Relaxed structures from a DFT study of InMe3 adsorbed on W(110), with half a layer of O in threefold hollows (2×1)

They can include metastable forms and reference structures, such as a clean host or a free molecule. Learned potentials proposed many of the starting structures, and made any amorphous part.

A slab (C3H9InO8W64), relaxed in r2SCAN+rVV10 with the first 32 atoms held:
85
Lattice="10.9511 0 0 -3.6504 10.3248 0 0 0 29" pbc="T T F"
W 0.913 1.291 5
W 3.65 1.291 5
W 6.388 1.291 5
W 9.126 1.291 5
W 0 3.872 5
W 2.738 3.872 5
W 5.476 3.872 5
W 8.213 3.872 5
W -0.913 6.453 5
W 1.825 6.453 5
W 4.563 6.453 5
W 7.301 6.453 5
W -1.825 9.034 5
W 0.913 9.034 5
W 3.65 9.034 5
W 6.388 9.034 5
W 0 0 7.235
W 2.738 0 7.235
W 5.476 0 7.235
W 8.213 0 7.235
W -0.913 2.581 7.235
W 1.825 2.581 7.235
W 4.563 2.581 7.235
W 7.301 2.581 7.235
W -1.825 5.162 7.235
W 0.913 5.162 7.235
W 3.65 5.162 7.235
W 6.388 5.162 7.235
W -2.738 7.744 7.235
W 0 7.744 7.235
W 2.738 7.744 7.235
W 5.476 7.744 7.235
W 0.902 1.301 9.502
W 3.631 1.304 9.461
W 6.379 1.3 9.498
W 9.107 1.299 9.457
W -0.011 3.884 9.501
W 2.719 3.882 9.46
W 5.466 3.881 9.5
W 8.196 3.886 9.463
W -0.924 6.462 9.502
W 1.809 6.465 9.458
W 4.556 6.462 9.499
W 7.285 6.463 9.465
W -1.834 9.045 9.499
W 0.896 9.049 9.457
W 3.642 9.043 9.499
W 6.372 9.045 9.461
W 9.928 2.649 11.644
W 5.375 0.084 11.661
W 10.853 0.082 11.668
W 1.836 2.559 11.721
W 7.312 2.55 11.709
W 4.457 2.663 11.665
W 0.931 5.143 11.704
W 6.395 5.135 11.716
W 3.547 5.246 11.666
W 9.017 5.236 11.693
W 0.021 7.724 11.708
W 5.495 7.718 11.719
W 2.643 7.826 11.659
W 8.119 7.828 11.661
W -0.898 10.305 11.716
W 4.579 10.296 11.715
O -0.446 6.096 12.849
O 1.337 0.909 12.859
O 6.811 0.905 12.852
O 0.406 3.487 12.887
O 5.9 3.483 12.854
O 4.984 6.069 12.856
O -1.397 8.653 12.852
O 4.071 8.65 12.854
H 8.424 4.61 13.908
H 9.518 1.2 14.762
C 8.808 4.84 14.924
H -1.972 5.914 14.997
H 1.567 5.65 15.088
In -0.298 3.664 15.224
H 0.238 0.95 15.311
H 2.407 4.103 15.333
C 10.283 1.533 15.47
H 8.001 4.543 15.599
C 1.554 4.709 15.644
H 9.906 1.336 16.476
H 1.668 4.94 16.704

A slab (C3H9InO8W64), relaxed in r2SCAN+rVV10 with the first 32 atoms held:
85
Lattice="10.9511 0 0 -3.6504 10.3248 0 0 0 29" pbc="T T F"
W 0.913 1.291 5
W 3.65 1.291 5
W 6.388 1.291 5
W 9.126 1.291 5
W 0 3.872 5
W 2.738 3.872 5
W 5.476 3.872 5
W 8.213 3.872 5
W -0.913 6.453 5
W 1.825 6.453 5
W 4.563 6.453 5
W 7.301 6.453 5
W -1.825 9.034 5
W 0.913 9.034 5
W 3.65 9.034 5
W 6.388 9.034 5
W 0 0 7.235
W 2.738 0 7.235
W 5.476 0 7.235
W 8.213 0 7.235
W -0.913 2.581 7.235
W 1.825 2.581 7.235
W 4.563 2.581 7.235
W 7.301 2.581 7.235
W -1.825 5.162 7.235
W 0.913 5.162 7.235
W 3.65 5.162 7.235
W 6.388 5.162 7.235
W -2.738 7.744 7.235
W 0 7.744 7.235
W 2.738 7.744 7.235
W 5.476 7.744 7.235
W 0.904 1.3 9.499
W 3.634 1.301 9.461
W 6.379 1.302 9.499
W 9.109 1.306 9.457
W -0.01 3.881 9.498
W 2.719 3.88 9.456
W 5.465 3.883 9.502
W 8.194 3.885 9.461
W -0.922 6.462 9.499
W 1.808 6.468 9.464
W 4.552 6.465 9.502
W 7.282 6.463 9.46
W -1.833 9.043 9.499
W 0.897 9.044 9.464
W 3.639 9.043 9.503
W 6.371 9.046 9.458
W 3.539 5.23 11.645
W 5.381 0.084 11.66
W 10.857 0.082 11.659
W 1.841 2.552 11.714
W 7.315 2.561 11.716
W 4.464 2.663 11.667
W 9.938 2.665 11.661
W 0.923 5.132 11.709
W 6.398 5.14 11.722
W 9.019 5.245 11.665
W 0.006 7.717 11.715
W 5.494 7.723 11.705
W 2.629 7.818 11.694
W 8.11 7.827 11.666
W -0.893 10.299 11.719
W 4.583 10.305 11.709
O 1.333 0.907 12.854
O 6.816 0.909 12.853
O 0.423 3.486 12.852
O 5.9 3.49 12.86
O -0.488 6.064 12.853
O 4.968 6.069 12.887
O -1.405 8.65 12.855
O 4.119 8.676 12.85
H 1.947 7.295 13.901
H 2.743 3.814 14.724
C 2.367 7.47 14.915
H 4.453 3.423 15.038
H 2.604 8.529 15.01
In 4.128 6.168 15.194
H 6.138 8.005 15.231
C 3.615 4.053 15.337
H 6.842 6.39 15.469
H 1.553 7.206 15.595
C 6.023 7.053 15.755
H 3.36 3.819 16.373
H 6.091 7.242 16.827

A slab (C3H9InO8W64), relaxed in r2SCAN+rVV10 with the first 32 atoms held:
85
Lattice="10.9511 0 0 -3.6504 10.3248 0 0 0 29" pbc="T T F"
W 0.913 1.291 5
W 3.65 1.291 5
W 6.388 1.291 5
W 9.126 1.291 5
W 0 3.872 5
W 2.738 3.872 5
W 5.476 3.872 5
W 8.213 3.872 5
W -0.913 6.453 5
W 1.825 6.453 5
W 4.563 6.453 5
W 7.301 6.453 5
W -1.825 9.034 5
W 0.913 9.034 5
W 3.65 9.034 5
W 6.388 9.034 5
W 0 0 7.235
W 2.738 0 7.235
W 5.476 0 7.235
W 8.213 0 7.235
W -0.913 2.581 7.235
W 1.825 2.581 7.235
W 4.563 2.581 7.235
W 7.301 2.581 7.235
W -1.825 5.162 7.235
W 0.913 5.162 7.235
W 3.65 5.162 7.235
W 6.388 5.162 7.235
W -2.738 7.744 7.235
W 0 7.744 7.235
W 2.738 7.744 7.235
W 5.476 7.744 7.235
W 0.902 1.301 9.501
W 3.631 1.302 9.46
W 6.378 1.3 9.499
W 9.108 1.302 9.46
W -0.009 3.881 9.5
W 2.72 3.885 9.464
W 5.467 3.882 9.499
W 8.197 3.882 9.459
W -0.922 6.463 9.501
W 1.806 6.464 9.46
W 4.555 6.462 9.502
W 7.283 6.464 9.459
W -1.835 9.044 9.5
W 0.895 9.045 9.461
W 3.641 9.044 9.498
W 6.371 9.047 9.459
W 5.375 0.086 11.661
W 10.851 0.083 11.666
W 1.841 2.556 11.72
W 7.317 2.557 11.715
W 4.464 2.661 11.662
W 9.941 2.665 11.665
W 0.931 5.137 11.72
W 6.407 5.139 11.71
W 3.543 5.248 11.664
W 9.027 5.244 11.663
W 0.017 7.718 11.718
W 5.494 7.73 11.708
W 2.64 7.821 11.663
W 8.118 7.827 11.66
W -0.897 10.3 11.717
W 4.577 10.301 11.714
O 5.892 3.487 12.847
O 4.065 8.652 12.85
O 1.334 0.91 12.855
O 6.812 0.908 12.854
O 0.42 3.49 12.857
O -0.491 6.07 12.855
O 5.012 6.072 12.887
O -1.402 8.651 12.856
H 7.962 5.175 14.648
H 7.441 8.639 14.609
H 5.785 9.314 14.659
C 6.467 8.586 15.099
In 5.617 6.553 15.203
H 2.941 7.08 15.221
H 6.766 4.016 15.269
H 3.182 5.321 15.318
C 7.166 5.023 15.383
C 3.523 6.287 15.696
H 6.623 8.862 16.148
H 7.621 5.118 16.372
H 3.335 6.32 16.77

A slab (C3H9InO8W64), relaxed in r2SCAN+rVV10 with the first 32 atoms held:
85
Lattice="10.9511 0 0 -3.6504 10.3248 0 0 0 29" pbc="T T F"
W 0.913 1.291 5
W 3.65 1.291 5
W 6.388 1.291 5
W 9.126 1.291 5
W 0 3.872 5
W 2.738 3.872 5
W 5.476 3.872 5
W 8.213 3.872 5
W -0.913 6.453 5
W 1.825 6.453 5
W 4.563 6.453 5
W 7.301 6.453 5
W -1.825 9.034 5
W 0.913 9.034 5
W 3.65 9.034 5
W 6.388 9.034 5
W 0 0 7.235
W 2.738 0 7.235
W 5.476 0 7.235
W 8.213 0 7.235
W -0.913 2.581 7.235
W 1.825 2.581 7.235
W 4.563 2.581 7.235
W 7.301 2.581 7.235
W -1.825 5.162 7.235
W 0.913 5.162 7.235
W 3.65 5.162 7.235
W 6.388 5.162 7.235
W -2.738 7.744 7.235
W 0 7.744 7.235
W 2.738 7.744 7.235
W 5.476 7.744 7.235
W 0.903 1.301 9.501
W 3.631 1.302 9.46
W 6.378 1.3 9.499
W 9.108 1.302 9.46
W -0.009 3.881 9.5
W 2.72 3.885 9.463
W 5.467 3.882 9.499
W 8.197 3.882 9.459
W -0.922 6.463 9.501
W 1.806 6.464 9.46
W 4.555 6.462 9.502
W 7.283 6.464 9.459
W -1.835 9.044 9.5
W 0.895 9.045 9.461
W 3.641 9.044 9.498
W 6.371 9.047 9.459
W 5.375 0.086 11.661
W 10.851 0.082 11.666
W 1.841 2.556 11.72
W 7.317 2.557 11.716
W 4.464 2.661 11.662
W 9.941 2.665 11.665
W 0.931 5.137 11.72
W 6.407 5.138 11.711
W 3.543 5.248 11.663
W 9.027 5.244 11.664
W 0.017 7.718 11.718
W 5.494 7.73 11.708
W 2.639 7.821 11.663
W 8.117 7.827 11.661
W -0.897 10.3 11.717
W 4.577 10.301 11.714
O 5.892 3.487 12.846
O 4.066 8.652 12.849
O 1.334 0.91 12.854
O 6.812 0.908 12.854
O 0.42 3.49 12.857
O -0.491 6.07 12.855
O 5.01 6.071 12.886
O -1.401 8.652 12.855
H 7.444 8.566 14.613
H 7.856 5.089 14.74
H 5.815 9.303 14.656
H 2.885 7.15 15.143
C 6.468 8.552 15.102
In 5.549 6.551 15.216
H 6.603 3.979 15.336
H 3.077 5.386 15.261
C 7.036 4.972 15.455
C 3.433 6.347 15.642
H 6.635 8.831 16.148
H 7.465 5.058 16.456
H 3.21 6.393 16.709

A slab (C3H9InO8W64), relaxed in r2SCAN+rVV10 with the first 32 atoms held:
85
Lattice="10.9511 0 0 -3.6504 10.3248 0 0 0 29" pbc="T T F"
W 0.913 1.291 5
W 3.65 1.291 5
W 6.388 1.291 5
W 9.126 1.291 5
W 0 3.872 5
W 2.738 3.872 5
W 5.476 3.872 5
W 8.213 3.872 5
W -0.913 6.453 5
W 1.825 6.453 5
W 4.563 6.453 5
W 7.301 6.453 5
W -1.825 9.034 5
W 0.913 9.034 5
W 3.65 9.034 5
W 6.388 9.034 5
W 0 0 7.235
W 2.738 0 7.235
W 5.476 0 7.235
W 8.213 0 7.235
W -0.913 2.581 7.235
W 1.825 2.581 7.235
W 4.563 2.581 7.235
W 7.301 2.581 7.235
W -1.825 5.162 7.235
W 0.913 5.162 7.235
W 3.65 5.162 7.235
W 6.388 5.162 7.235
W -2.738 7.744 7.235
W 0 7.744 7.235
W 2.738 7.744 7.235
W 5.476 7.744 7.235
W 0.903 1.301 9.5
W 3.632 1.301 9.461
W 6.379 1.3 9.498
W 9.108 1.303 9.459
W -0.01 3.882 9.501
W 2.719 3.883 9.46
W 5.466 3.881 9.498
W 8.196 3.883 9.46
W -0.922 6.462 9.5
W 1.808 6.466 9.463
W 4.555 6.463 9.499
W 7.284 6.463 9.459
W -1.835 9.044 9.501
W 0.894 9.045 9.46
W 3.642 9.044 9.502
W 6.371 9.045 9.46
W 5.377 0.078 11.663
W 10.855 0.083 11.661
W 1.841 2.556 11.717
W 7.315 2.557 11.714
W 4.463 2.667 11.661
W 9.939 2.663 11.666
W 0.929 5.137 11.719
W 6.404 5.138 11.716
W 3.551 5.242 11.662
W 9.028 5.246 11.665
W 0.018 7.718 11.72
W 5.495 7.72 11.711
W 2.631 7.828 11.663
W 8.115 7.825 11.664
W -0.895 10.299 11.718
W 4.582 10.311 11.708
O 6.804 0.909 12.849
O 4.979 6.068 12.846
O 1.337 0.908 12.855
O 0.422 3.491 12.854
O 5.899 3.489 12.854
O -0.492 6.071 12.857
O -1.404 8.651 12.855
O 4.097 8.652 12.886
H 10.175 0.783 14.631
H 8.558 1.545 14.665
H 6.884 7.629 14.752
C 9.197 0.786 15.117
H 1.947 9.754 15.11
H 2.116 7.987 15.207
In 4.602 9.122 15.224
H 5.627 6.54 15.375
C 6.071 7.529 15.478
C 2.475 8.938 15.609
H 9.363 1.066 16.163
H 6.513 7.625 16.472
H 2.23 8.972 16.671

A slab (C3H9InO8W64), relaxed in r2SCAN+rVV10 with the first 32 atoms held:
85
Lattice="10.9511 0 0 -3.6504 10.3248 0 0 0 29" pbc="T T F"
W 0.913 1.291 5
W 3.65 1.291 5
W 6.388 1.291 5
W 9.126 1.291 5
W 0 3.872 5
W 2.738 3.872 5
W 5.476 3.872 5
W 8.213 3.872 5
W -0.913 6.453 5
W 1.825 6.453 5
W 4.563 6.453 5
W 7.301 6.453 5
W -1.825 9.034 5
W 0.913 9.034 5
W 3.65 9.034 5
W 6.388 9.034 5
W 0 0 7.235
W 2.738 0 7.235
W 5.476 0 7.235
W 8.213 0 7.235
W -0.913 2.581 7.235
W 1.825 2.581 7.235
W 4.563 2.581 7.235
W 7.301 2.581 7.235
W -1.825 5.162 7.235
W 0.913 5.162 7.235
W 3.65 5.162 7.235
W 6.388 5.162 7.235
W -2.738 7.744 7.235
W 0 7.744 7.235
W 2.738 7.744 7.235
W 5.476 7.744 7.235
W 9.112 1.305 9.449
W 8.203 3.892 9.445
W 6.367 9.045 9.445
W 0.899 1.292 9.486
W 3.641 1.302 9.475
W 6.38 1.322 9.495
W -0.001 3.869 9.487
W 2.738 3.869 9.487
W 5.465 3.892 9.516
W -0.919 6.456 9.485
W 1.815 6.463 9.467
W 4.551 6.468 9.508
W 7.291 6.467 9.45
W -1.829 9.038 9.483
W 0.902 9.042 9.463
W 3.639 9.051 9.51
W 10.846 0.087 11.644
W 9.95 2.679 11.642
W 9.035 5.254 11.645
W 8.11 7.834 11.648
W 5.34 0.064 11.687
W 7.31 2.555 11.693
W 0.891 5.117 11.686
W 6.409 5.128 11.707
W 3.552 5.292 11.714
W -0.016 7.712 11.699
W 5.5 7.717 11.698
W 2.631 7.833 11.741
W -0.954 10.293 11.681
W 4.565 10.293 11.697
W 1.863 2.563 11.763
W 4.457 2.588 11.783
O 1.307 0.843 12.871
O 6.877 0.941 12.867
O 0.391 3.444 12.882
O 5.962 3.501 12.887
O -0.479 6.053 12.897
O 5.087 6.055 12.91
O -1.411 8.646 12.853
O 4.222 8.665 12.904
C 1.57 8.82 13.573
H 1.291 9.929 13.63
C 3.38 2.798 13.747
H 0.663 8.417 14.045
H 2.332 2.705 14.064
In 2.256 5.994 14.101
H 3.884 1.928 14.198
H 3.791 3.697 14.221
H 2.389 8.764 14.298
C 1.794 6.293 16.167
H 0.757 6.623 16.235
H 2.451 7.054 16.585
H 1.915 5.359 16.712

The free adsorbate (C3H9In), relaxed in r2SCAN+rVV10:
13
C3H9In
In 0.009 0.002 -0.011
C 1.937 0.955 0.265
H 2.755 0.277 0.022
H 2.045 1.25 1.311
H 2.023 1.854 -0.344
C -1.749 1.199 -0.438
H -1.601 2.244 -0.168
H -2.621 0.813 0.091
H -1.964 1.151 -1.507
C -0.18 -2.152 0.16
H -0.966 -2.532 -0.492
H 0.757 -2.655 -0.078
H -0.447 -2.408 1.188

A slab (C3H9InO8W64), relaxed in rev-vdW-DF2 with the first 32 atoms held:
85
Lattice="10.9873 0 0 -3.6624 10.3589 0 0 0 29.0957" pbc="T T F"
W 0.916 1.295 5.017
W 3.662 1.295 5.017
W 6.409 1.295 5.017
W 9.156 1.295 5.017
W 0 3.885 5.017
W 2.747 3.885 5.017
W 5.494 3.885 5.017
W 8.24 3.885 5.017
W -0.916 6.474 5.017
W 1.831 6.474 5.017
W 4.578 6.474 5.017
W 7.325 6.474 5.017
W -1.831 9.064 5.017
W 0.916 9.064 5.017
W 3.662 9.064 5.017
W 6.409 9.064 5.017
W 0 0 7.259
W 2.747 0 7.259
W 5.494 0 7.259
W 8.24 0 7.259
W -0.916 2.59 7.259
W 1.831 2.59 7.259
W 4.578 2.59 7.259
W 7.325 2.59 7.259
W -1.831 5.179 7.259
W 0.916 5.179 7.259
W 3.662 5.179 7.259
W 6.409 5.179 7.259
W -2.747 7.77 7.259
W 0 7.77 7.259
W 2.747 7.77 7.259
W 5.494 7.77 7.259
W 0.904 1.306 9.531
W 3.642 1.31 9.49
W 6.399 1.305 9.527
W 9.136 1.305 9.485
W -0.011 3.896 9.529
W 2.727 3.897 9.489
W 5.483 3.894 9.529
W 8.222 3.9 9.491
W -0.928 6.484 9.531
W 1.814 6.488 9.487
W 4.569 6.483 9.529
W 7.308 6.486 9.493
W -1.842 9.075 9.528
W 0.898 9.08 9.486
W 3.653 9.073 9.528
W 6.392 9.076 9.49
W 5.389 0.091 11.699
W 10.883 0.089 11.705
W 7.331 2.565 11.742
W 4.467 2.679 11.702
W 9.958 2.668 11.683
W 0.925 5.162 11.737
W 6.411 5.157 11.747
W 3.553 5.27 11.704
W 9.043 5.262 11.723
W 0.014 7.755 11.741
W 2.646 7.859 11.697
W 8.14 7.86 11.699
W -0.907 10.344 11.747
W 4.588 10.335 11.747
W 1.836 2.573 11.753
W 5.507 7.748 11.75
O 1.343 0.916 12.904
O 6.835 0.913 12.898
O 0.411 3.502 12.932
O 5.919 3.5 12.898
O -0.453 6.118 12.892
O 5.001 6.094 12.9
O -1.401 8.686 12.898
O 4.087 8.684 12.898
H 8.506 4.588 14.001
H 9.575 1.17 14.883
C 8.849 4.825 15.036
H -1.962 5.905 15.115
H 1.579 5.657 15.216
H 0.288 0.929 15.399
In -0.285 3.648 15.366
H 2.436 4.101 15.466
C 10.356 1.497 15.587
H 8.026 4.522 15.7
C 1.575 4.71 15.776
H 10.002 1.285 16.606
H 1.676 4.939 16.846

A slab (C3H9InO8W64), relaxed in vdW-DF2 with the first 32 atoms held:
85
Lattice="11.2424 0 0 -3.7475 10.5994 0 0 0 29.7714" pbc="T T F"
W 0.937 1.325 5.133
W 3.747 1.325 5.133
W 6.558 1.325 5.133
W 9.369 1.325 5.133
W 0 3.975 5.133
W 2.811 3.975 5.133
W 5.622 3.975 5.133
W 8.431 3.975 5.133
W -0.937 6.625 5.133
W 1.873 6.625 5.133
W 4.684 6.625 5.133
W 7.495 6.625 5.133
W -1.874 9.274 5.133
W 0.937 9.274 5.133
W 3.747 9.274 5.133
W 6.558 9.274 5.133
W 0 0 7.428
W 2.811 0 7.428
W 5.622 0 7.428
W 8.431 0 7.428
W -0.937 2.65 7.428
W 1.873 2.65 7.428
W 4.684 2.65 7.428
W 7.495 2.65 7.428
W -1.874 5.299 7.428
W 0.937 5.299 7.428
W 3.747 5.299 7.428
W 6.558 5.299 7.428
W -2.811 7.95 7.428
W 0 7.95 7.428
W 2.811 7.95 7.428
W 5.622 7.95 7.428
W 3.728 1.338 9.711
W 9.348 1.337 9.71
W 2.792 3.988 9.711
W 8.411 3.989 9.71
W 1.855 6.637 9.711
W 7.475 6.638 9.712
W 0.918 9.288 9.71
W 6.54 9.287 9.713
W 0.928 1.336 9.754
W 6.55 1.334 9.753
W -0.007 3.985 9.754
W 5.613 3.985 9.754
W -0.947 6.635 9.753
W 4.676 6.634 9.755
W -1.882 9.285 9.754
W 3.74 9.284 9.754
W 5.506 0.091 11.975
W 11.127 0.09 11.976
W 1.9 2.623 12.027
W 7.524 2.618 12.026
W 4.566 2.741 11.975
W 10.182 2.736 11.963
W 0.965 5.271 12.021
W 6.586 5.268 12.027
W 3.63 5.39 11.98
W 9.251 5.391 11.974
W 0.031 7.921 12.024
W 5.653 7.919 12.029
W 2.696 8.039 11.974
W 8.318 8.04 11.976
W -0.906 10.572 12.024
W 4.714 10.567 12.027
O 1.383 0.927 13.175
O 6.997 0.924 13.178
O 0.429 3.564 13.211
O 6.06 3.572 13.177
O -0.486 6.23 13.173
O 5.123 6.225 13.178
O -1.432 8.876 13.177
O 4.185 8.873 13.177
H 9.883 1.103 15.244
H 8.802 4.613 15.194
H 2.268 5.112 15.52
H 0.324 0.666 15.644
H 2.82 3.415 15.573
H -1.361 5.926 15.735
C 10.718 1.288 15.924
In 0.031 3.467 15.852
C -1.692 4.908 15.936
C 2.157 4.152 16.031
H 10.396 1.034 16.936
H 9.086 4.861 16.922
H 2.442 4.278 17.076

A slab (C3H9InO8W64), relaxed in rev-vdW-DF2 with the first 32 atoms held:
85
Lattice="10.9873 0 0 -3.6624 10.3589 0 0 0 29.0957" pbc="T T F"
W 0.916 1.295 5.017
W 3.662 1.295 5.017
W 6.409 1.295 5.017
W 9.156 1.295 5.017
W 0 3.885 5.017
W 2.747 3.885 5.017
W 5.494 3.885 5.017
W 8.24 3.885 5.017
W -0.916 6.474 5.017
W 1.831 6.474 5.017
W 4.578 6.474 5.017
W 7.325 6.474 5.017
W -1.831 9.064 5.017
W 0.916 9.064 5.017
W 3.662 9.064 5.017
W 6.409 9.064 5.017
W 0 0 7.259
W 2.747 0 7.259
W 5.494 0 7.259
W 8.24 0 7.259
W -0.916 2.59 7.259
W 1.831 2.59 7.259
W 4.578 2.59 7.259
W 7.325 2.59 7.259
W -1.831 5.179 7.259
W 0.916 5.179 7.259
W 3.662 5.179 7.259
W 6.409 5.179 7.259
W -2.747 7.77 7.259
W 0 7.77 7.259
W 2.747 7.77 7.259
W 5.494 7.77 7.259
W 0.902 1.297 9.517
W 3.652 1.308 9.504
W 6.398 1.327 9.525
W 9.141 1.311 9.479
W -0.001 3.881 9.517
W 2.745 3.881 9.517
W 5.482 3.905 9.545
W 8.228 3.906 9.473
W -0.92 6.477 9.516
W 1.821 6.484 9.496
W 4.566 6.49 9.533
W 7.313 6.49 9.479
W -1.835 9.067 9.511
W 0.905 9.073 9.492
W 3.649 9.081 9.539
W 6.386 9.076 9.473
W 5.352 0.069 11.727
W 10.874 0.09 11.681
W 7.328 2.567 11.726
W 9.976 2.694 11.679
W 0.893 5.139 11.727
W 6.425 5.147 11.74
W 3.565 5.316 11.742
W 9.057 5.276 11.683
W -0.021 7.739 11.732
W 5.511 7.745 11.729
W 8.13 7.866 11.684
W -0.963 10.327 11.713
W 4.574 10.331 11.728
W 1.862 2.573 11.799
W 4.468 2.601 11.819
W 2.639 7.866 11.781
O 1.305 0.849 12.914
O 6.903 0.949 12.911
O 0.39 3.462 12.929
O 5.982 3.513 12.932
O -0.489 6.076 12.936
O -1.417 8.675 12.897
O 4.238 8.699 12.948
O 5.109 6.082 12.955
C 1.58 8.862 13.617
H 1.302 9.977 13.687
C 3.382 2.769 13.795
H 2.322 2.71 14.112
H 0.671 8.444 14.086
H 3.855 1.871 14.242
In 2.313 5.979 14.169
H 3.823 3.658 14.277
H 2.411 8.796 14.341
C 1.838 6.304 16.25
H 0.787 6.617 16.306
H 2.489 7.087 16.656
H 1.978 5.37 16.806

A slab (C3H9InO8W64), relaxed in vdW-DF2 with the first 32 atoms held:
85
Lattice="11.2424 0 0 -3.7475 10.5994 0 0 0 29.7714" pbc="T T F"
W 0.937 1.325 5.133
W 3.747 1.325 5.133
W 6.558 1.325 5.133
W 9.369 1.325 5.133
W 0 3.975 5.133
W 2.811 3.975 5.133
W 5.622 3.975 5.133
W 8.431 3.975 5.133
W -0.937 6.625 5.133
W 1.873 6.625 5.133
W 4.684 6.625 5.133
W 7.495 6.625 5.133
W -1.874 9.274 5.133
W 0.937 9.274 5.133
W 3.747 9.274 5.133
W 6.558 9.274 5.133
W 0 0 7.428
W 2.811 0 7.428
W 5.622 0 7.428
W 8.431 0 7.428
W -0.937 2.65 7.428
W 1.873 2.65 7.428
W 4.684 2.65 7.428
W 7.495 2.65 7.428
W -1.874 5.299 7.428
W 0.937 5.299 7.428
W 3.747 5.299 7.428
W 6.558 5.299 7.428
W -2.811 7.95 7.428
W 0 7.95 7.428
W 2.811 7.95 7.428
W 5.622 7.95 7.428
W 0.928 1.331 9.744
W 3.737 1.338 9.725
W 9.351 1.346 9.702
W 2.816 3.968 9.741
W 8.417 3.995 9.694
W -0.936 6.624 9.741
W 1.867 6.633 9.713
W 7.483 6.644 9.696
W 4.68 6.652 9.746
W -1.877 9.278 9.733
W 0.929 9.282 9.715
W 6.536 9.296 9.687
W 6.54 1.357 9.763
W 0.008 3.975 9.752
W 5.614 4.001 9.772
W 3.737 9.288 9.767
W 8.307 8.048 11.947
W 5.465 0.08 11.988
W 11.11 0.082 11.951
W 7.508 2.627 12.015
W 10.183 2.752 11.96
W 0.939 5.26 12.018
W 6.585 5.257 12.02
W 3.604 5.439 11.984
W 9.244 5.389 11.955
W -0.008 7.905 11.997
W 5.649 7.922 11.994
W -0.968 10.549 11.985
W 4.695 10.566 12.009
W 1.912 2.612 12.062
W 4.547 2.636 12.14
W 2.685 8.024 12.063
O 1.327 0.86 13.178
O 7.039 0.953 13.187
O 0.416 3.549 13.189
O 6.124 3.597 13.231
O -0.504 6.194 13.19
O -1.447 8.855 13.167
O 4.322 8.897 13.221
O 5.301 6.261 13.281
C 1.639 8.903 14.034
C 3.561 2.637 14.245
H 1.45 9.989 14.164
H 0.737 8.434 14.439
H 2.506 2.743 14.521
H 3.882 1.671 14.649
H 2.468 8.716 14.722
H 4.121 3.423 14.759
In 3.253 6.037 14.753
H 4.402 7.678 16.643
C 3.855 6.747 16.786
H 4.495 5.989 17.234
H 2.965 6.907 17.39
